Relaxed point defects in SrLaScO4 (Cmc21)

Each is one defect in a periodic cell, named by the atoms that it adds and removes. Nearby atoms may have rearranged, and its site needn't be the most stable one. Unless it was free, the lattice is the bulk crystal's, which may come from another functional.

One interstitial Sr atom (La12O48Sc12Sr13, charge +2), relaxed in r2SCAN:
85
Lattice="0 0 -11.6821 8.5296 6.2167 -5.841 8.5296 -6.2167 -5.841" pbc="T T T"
O 14.338 -0.9 -20.949
La 14.33 1.319 -20.346
O 12.69 -2.839 -19.07
O 12.638 3.213 -18.746
O 14.322 0.848 -17.893
Sc 11.384 -2.983 -17.529
Sr 11.37 1.241 -17.477
La 8.354 -1.378 -17.358
Sc 8.588 3.198 -17.415
La 14.168 -1.377 -17.221
O 8.814 5.232 -17.193
O 11.802 -1.048 -16.98
O 7.12 -3.4 -16.097
O 9.937 -3.156 -16.061
O 10.165 3.045 -16.088
O 13.062 2.827 -15.797
O 7.389 2.891 -15.729
O 8.419 -0.941 -14.905
O 14.145 -1.087 -14.728
Sc 8.476 -3.047 -14.591
Sr 8.493 4.882 -14.631
Sr 5.601 -1.332 -14.546
Sr 11.49 -1.329 -14.525
La 8.84 1.328 -14.525
La 14.408 1.282 -14.474
Sc 5.709 3.195 -14.529
Sc 11.475 3.205 -14.526
O 8.648 -5.18 -14.382
O 5.4 1.074 -14.379
O 11.244 1.083 -14.272
O 7.001 -3.071 -13.236
O 9.84 3.333 -13.152
O 9.867 -2.919 -13.061
O 6.9 3.375 -12.893
O 8.525 0.905 -12.174
O 2.753 0.997 -12.086
O 14.087 1.011 -12.145
Sr 8.538 -4.97 -11.759
Sr 5.641 1.294 -11.849
Sr 11.392 1.289 -11.772
Sc 11.384 -3.278 -11.681
Sc 5.689 -3.246 -11.668
La 8.429 -1.367 -11.721
La 2.727 -1.32 -11.657
O 11.674 -1.125 -11.671
La 14.061 -1.293 -11.626
O 5.935 -1.077 -11.617
Sc 8.422 2.967 -11.62
O 8.548 5.094 -11.184
O 7.279 -3.287 -10.341
O 4.287 2.663 -10.201
O 9.952 2.761 -10.181
O 10.154 -3.387 -10.042
O 7.165 2.776 -10.035
O 12.876 2.786 -10.014
O 8.627 -0.962 -9.363
Sr 6.017 -1.393 -9.238
O 3.131 -0.834 -9.224
Sr 11.348 -1.355 -8.953
La 2.496 1.436 -8.942
Sc 8.595 -3.133 -8.752
Sr 8.389 4.83 -8.67
La 8.625 1.232 -8.55
Sc 5.7 2.813 -8.633
Sc 11.364 2.921 -8.623
O 8.288 -5.186 -8.411
O 11.197 0.915 -8.308
O 6.248 0.825 -8.22
O 6.982 -2.842 -7.385
O 4.089 2.547 -7.427
O 9.826 3.251 -7.316
O 9.826 -2.69 -7.168
Sr 4.427 -0.171 -7.143
O 4.03 -2.593 -6.988
O 6.924 3.345 -6.981
O 8.64 0.922 -5.962
Sr 8.548 -4.873 -5.929
O 2.559 0.762 -5.936
Sc 5.615 -3.08 -5.785
La 2.359 -1.496 -5.378
O 5.899 -1 -5.379
Sr 6.114 1.415 -5.424
O 4.442 2.997 -4.506
O 2.817 -1.015 -3.074
La 3.004 1.31 -2.823

Sc in place of one O atom (La12O47Sc13Sr12, charge +5), loosely relaxed in r2SCAN:
84
Lattice="0 0 -11.6821 8.5296 6.2167 -5.841 8.5296 -6.2167 -5.841" pbc="T T T"
O 14.175 -1.068 -20.744
La 14.066 1.196 -20.284
O 12.877 -2.833 -18.72
O 14.338 1.01 -17.851
Sc 8.564 3.161 -17.454
La 14.478 -1.286 -17.393
Sr 11.339 1.239 -17.429
Sc 11.279 -3.05 -17.344
O 10.767 -1.091 -16.981
O 8.266 5.181 -17.049
O 7.281 -2.751 -16.109
O 12.913 2.864 -16.028
O 9.991 3.022 -16.005
O 7.162 2.763 -15.928
O 9.985 -3.707 -15.845
O 12.687 -3.128 -15.847
Sr 5.37 -1.413 -15.061
O 14.144 -0.855 -15.003
Sc 11.458 3.078 -14.565
Sr 8.531 4.992 -14.576
Sc 8.514 -3.276 -14.52
Sr 11.501 -1.325 -14.514
La 14.398 1.352 -14.461
La 8.731 1.604 -14.479
Sc 5.714 3.034 -14.459
O 11.007 0.991 -14.345
O 7.983 -5.108 -14.103
O 5.7 0.822 -13.985
O 4.382 -2.768 -13.15
O 7.233 -2.146 -13.205
O 9.957 -2.915 -13.05
O 12.848 3.026 -13.131
O 7.207 3.241 -13.105
O 9.999 3.239 -13.063
O 12.937 -2.88 -12.934
Sc 6.654 -0.345 -12.72
O 8.282 0.695 -12.138
O 2.914 0.883 -11.977
O 14.365 0.916 -11.973
Sc 5.758 -3.123 -11.66
Sr 11.475 1.293 -11.749
Sr 8.634 -4.966 -11.632
Sc 11.51 -3.249 -11.559
Sc 8.569 3.094 -11.585
La 2.978 -1.39 -11.509
La 14.395 -1.332 -11.459
O 8.45 5.119 -11.352
La 9.031 -1.463 -11.266
Sr 5.402 1.594 -11.322
O 11.338 -1.106 -11.217
O 5.489 -0.896 -11.239
O 7.294 -3.137 -10.331
O 12.848 2.786 -10.175
O 7.089 2.996 -10.172
O 10.083 -3.43 -10.075
O 9.9 2.59 -10.095
O 2.96 -0.965 -9.002
O 8.699 -0.936 -8.836
Sr 8.661 4.878 -8.808
Sc 8.576 -3.22 -8.708
Sr 11.454 -1.366 -8.672
Sr 5.672 -1.317 -8.738
Sc 11.375 2.969 -8.673
O 5.726 1.114 -8.553
La 3.038 1.339 -8.613
La 8.36 1.371 -8.604
Sc 5.722 3.273 -8.646
O 8.305 -5.231 -8.465
O 11.69 0.981 -8.199
O 7.109 -2.912 -7.324
O 7.185 3.365 -7.269
O 9.966 -3.079 -7.217
O 10.066 3.379 -7.166
O 2.762 0.911 -6.301
O 8.447 0.971 -6.225
La 8.561 -1.338 -6.071
Sr 8.544 -4.945 -5.888
Sr 5.774 1.334 -5.937
Sc 5.736 -3.161 -5.834
La 2.93 -1.334 -5.84
O 5.298 -1.038 -5.794
O 4.285 2.602 -4.186
O 2.793 -0.953 -3.436
La 2.901 1.278 -2.68
